Relaxed structures from a DFT study of pyridine adsorbed on bare RuAl(110)

They can include metastable forms and reference structures, such as a clean host or a free molecule. Learned potentials proposed many of the starting structures, and made any amorphous part.

A slab (Al32C5H5NRu32), relaxed in r2SCAN+rVV10 with the first 32 atoms held:
75
Lattice="11.9071 0 0 -5.9535 8.4196 0 0 0 27" pbc="T T F"
Al 1.488 0 5
Al 4.465 0 5
Al 7.442 0 5
Al 10.419 0 5
Ru 0 2.105 5
Ru 2.977 2.105 5
Ru 5.954 2.105 5
Ru 8.93 2.105 5
Al -1.488 4.21 5
Al 1.488 4.21 5
Al 4.465 4.21 5
Al 7.442 4.21 5
Ru -2.977 6.315 5
Ru 0 6.315 5
Ru 2.977 6.315 5
Ru 5.954 6.315 5
Ru 0 0 7.105
Ru 2.977 0 7.105
Ru 5.954 0 7.105
Ru 8.93 0 7.105
Al -1.488 2.105 7.105
Al 1.488 2.105 7.105
Al 4.465 2.105 7.105
Al 7.442 2.105 7.105
Ru -2.977 4.21 7.105
Ru 0 4.21 7.105
Ru 2.977 4.21 7.105
Ru 5.954 4.21 7.105
Al -4.465 6.315 7.105
Al -1.488 6.315 7.105
Al 1.488 6.315 7.105
Al 4.465 6.315 7.105
Al 1.495 0.012 9.215
Al 4.465 0.016 9.241
Al 7.46 0.021 9.195
Al 10.419 0.009 9.197
Ru -0.001 2.115 9.207
Ru 2.972 2.093 9.197
Ru 5.949 2.092 9.205
Ru 8.932 2.127 9.198
Al -1.475 4.199 9.229
Al 1.495 4.193 9.201
Al 4.466 4.203 9.199
Al 7.436 4.202 9.216
Ru -3.009 6.316 9.151
Ru 0.038 6.319 9.179
Ru 2.982 6.314 9.188
Ru 5.939 6.316 9.165
Al -1.508 6.301 11.006
Al 7.366 6.301 11.213
Ru 0.008 0.008 11.285
Ru 8.949 0.006 11.278
Al -1.486 2.105 11.268
Al 1.506 2.101 11.27
Al 4.443 2.095 11.253
Al 7.445 2.101 11.272
Ru 2.985 4.209 11.274
Ru 5.942 4.196 11.297
Al 1.493 6.32 11.268
Al 4.471 6.319 11.288
Ru -2.969 4.248 11.387
Ru -2.962 8.328 11.422
Ru 0.03 8.409 11.446
Ru 0.024 4.233 11.483
N -2.019 6.973 12.916
C -1.983 5.556 12.999
H -2.983 5.084 13.24
C 0.487 5.551 13.292
C 0.446 7.067 13.268
C -0.84 7.693 13.273
C -0.768 4.869 13.406
H 4.921 0.128 13.914
H 1.313 5.147 13.867
H 1.204 7.537 13.886
H -0.865 3.992 14.036

A slab (Al32C5H5NRu32), relaxed in rev-vdW-DF2 with the first 32 atoms held:
75
Lattice="11.9714 0 0 -5.9857 8.465 0 0 0 27.1458" pbc="T T F"
Al 1.496 0 5.027
Al 4.489 0 5.027
Al 7.482 0 5.027
Al 10.475 0 5.027
Ru 0 2.116 5.027
Ru 2.993 2.116 5.027
Ru 5.986 2.116 5.027
Ru 8.978 2.116 5.027
Al -1.496 4.233 5.027
Al 1.496 4.233 5.027
Al 4.489 4.233 5.027
Al 7.482 4.233 5.027
Ru -2.993 6.349 5.027
Ru 0 6.349 5.027
Ru 2.993 6.349 5.027
Ru 5.986 6.349 5.027
Ru 0 0 7.143
Ru 2.993 0 7.143
Ru 5.986 0 7.143
Ru 8.978 0 7.143
Al -1.496 2.116 7.143
Al 1.496 2.116 7.143
Al 4.489 2.116 7.143
Al 7.482 2.116 7.143
Ru -2.993 4.233 7.143
Ru 0 4.233 7.143
Ru 2.993 4.233 7.143
Ru 5.986 4.233 7.143
Al -4.489 6.349 7.143
Al -1.496 6.349 7.143
Al 1.496 6.349 7.143
Al 4.489 6.349 7.143
Ru -0.035 2.12 9.208
Ru 3.026 2.119 9.214
Ru 5.999 2.114 9.221
Ru 8.964 2.114 9.225
Al -1.502 4.246 9.244
Al 4.499 4.248 9.243
Al 7.484 4.236 9.223
Al -1.507 8.447 9.25
Al 1.493 8.455 9.235
Al 4.491 8.45 9.247
Al 1.495 4.248 9.301
Ru -0.002 6.33 9.264
Ru 2.992 6.334 9.261
Ru -2.993 6.355 9.258
Ru 5.993 6.359 9.256
Al -4.477 8.451 9.268
Al 1.484 2.131 11.069
Ru 5.974 0.008 11.324
Ru 8.975 0.011 11.328
Al 10.443 2.134 11.307
Al 4.538 2.152 11.301
Ru 6.021 4.238 11.319
Ru 8.955 4.23 11.319
Al 1.493 6.367 11.342
Ru 0.004 0.02 11.412
Al 7.477 2.103 11.377
Al -1.516 6.347 11.368
Al 4.491 6.334 11.365
Al -4.478 6.378 11.364
Ru 2.975 0.055 11.457
Ru 0.003 4.208 11.525
Ru 2.985 4.201 11.506
N 2.195 1.478 12.946
C 0.796 1.479 13.044
C 2.913 2.701 13.239
C 0.062 2.722 13.35
H 0.334 0.491 13.374
C 2.232 3.929 13.539
C 0.769 3.954 13.561
H 3.874 2.5 13.726
H -0.915 2.588 13.826
H 0.288 4.723 14.172
H 2.758 4.655 14.166

A slab (Al32C5H5NRu32), relaxed in vdW-DF2 with the first 32 atoms held:
75
Lattice="12.2309 0 0 -6.1155 8.6486 0 0 0 27.7344" pbc="T T F"
Al 1.528 0 5.136
Al 4.586 0 5.136
Al 7.644 0 5.136
Al 10.702 0 5.136
Ru 0 2.162 5.136
Ru 3.058 2.162 5.136
Ru 6.116 2.162 5.136
Ru 9.173 2.162 5.136
Al -1.529 4.324 5.136
Al 1.529 4.324 5.136
Al 4.586 4.324 5.136
Al 7.644 4.324 5.136
Ru -3.058 6.487 5.136
Ru 0 6.487 5.136
Ru 3.058 6.487 5.136
Ru 6.116 6.487 5.136
Ru 0 0 7.298
Ru 3.058 0 7.298
Ru 6.116 0 7.298
Ru 9.173 0 7.298
Al -1.528 2.162 7.298
Al 1.529 2.162 7.298
Al 4.586 2.162 7.298
Al 7.644 2.162 7.298
Ru -3.058 4.324 7.298
Ru 0 4.324 7.298
Ru 3.058 4.324 7.298
Ru 6.116 4.324 7.298
Al -4.586 6.487 7.298
Al -1.528 6.487 7.298
Al 1.529 6.487 7.298
Al 4.586 6.487 7.298
Al 1.528 0 9.429
Al 4.588 0 9.431
Al 7.644 0 9.432
Al 10.703 0 9.432
Ru -0.001 2.163 9.436
Ru 3.06 2.163 9.436
Ru 6.117 2.164 9.437
Ru 9.173 2.163 9.438
Al -1.526 4.324 9.438
Al 1.53 4.324 9.441
Al 4.583 4.325 9.438
Al 7.645 4.325 9.431
Ru -3.058 6.486 9.439
Ru -0.002 6.484 9.436
Ru 3.06 6.485 9.436
Ru 6.116 6.486 9.438
Ru 6.113 0.003 11.581
Ru 9.177 0.004 11.581
Al -1.527 2.163 11.607
Al 1.529 2.158 11.588
Al 4.588 2.162 11.603
Al 7.644 2.16 11.617
Ru 0.001 4.327 11.596
Ru 3.06 4.327 11.598
Ru 6.12 4.324 11.58
Ru 9.17 4.323 11.581
Al -4.585 6.483 11.614
Al -1.529 6.487 11.612
Al 1.529 6.5 11.584
Al 4.588 6.488 11.608
Ru -6.112 8.645 11.581
Ru -3.059 8.645 11.576
H 2.007 6.084 15.007
C 2.914 4.124 15.1
C 0.537 4.499 15.116
H 3.938 4.477 15.067
C 1.837 5.016 15.068
H -0.328 5.151 15.098
H 3.457 2.033 15.217
N 1.399 2.239 15.241
H -0.624 2.679 15.243
C 2.643 2.751 15.189
C 0.371 3.111 15.202
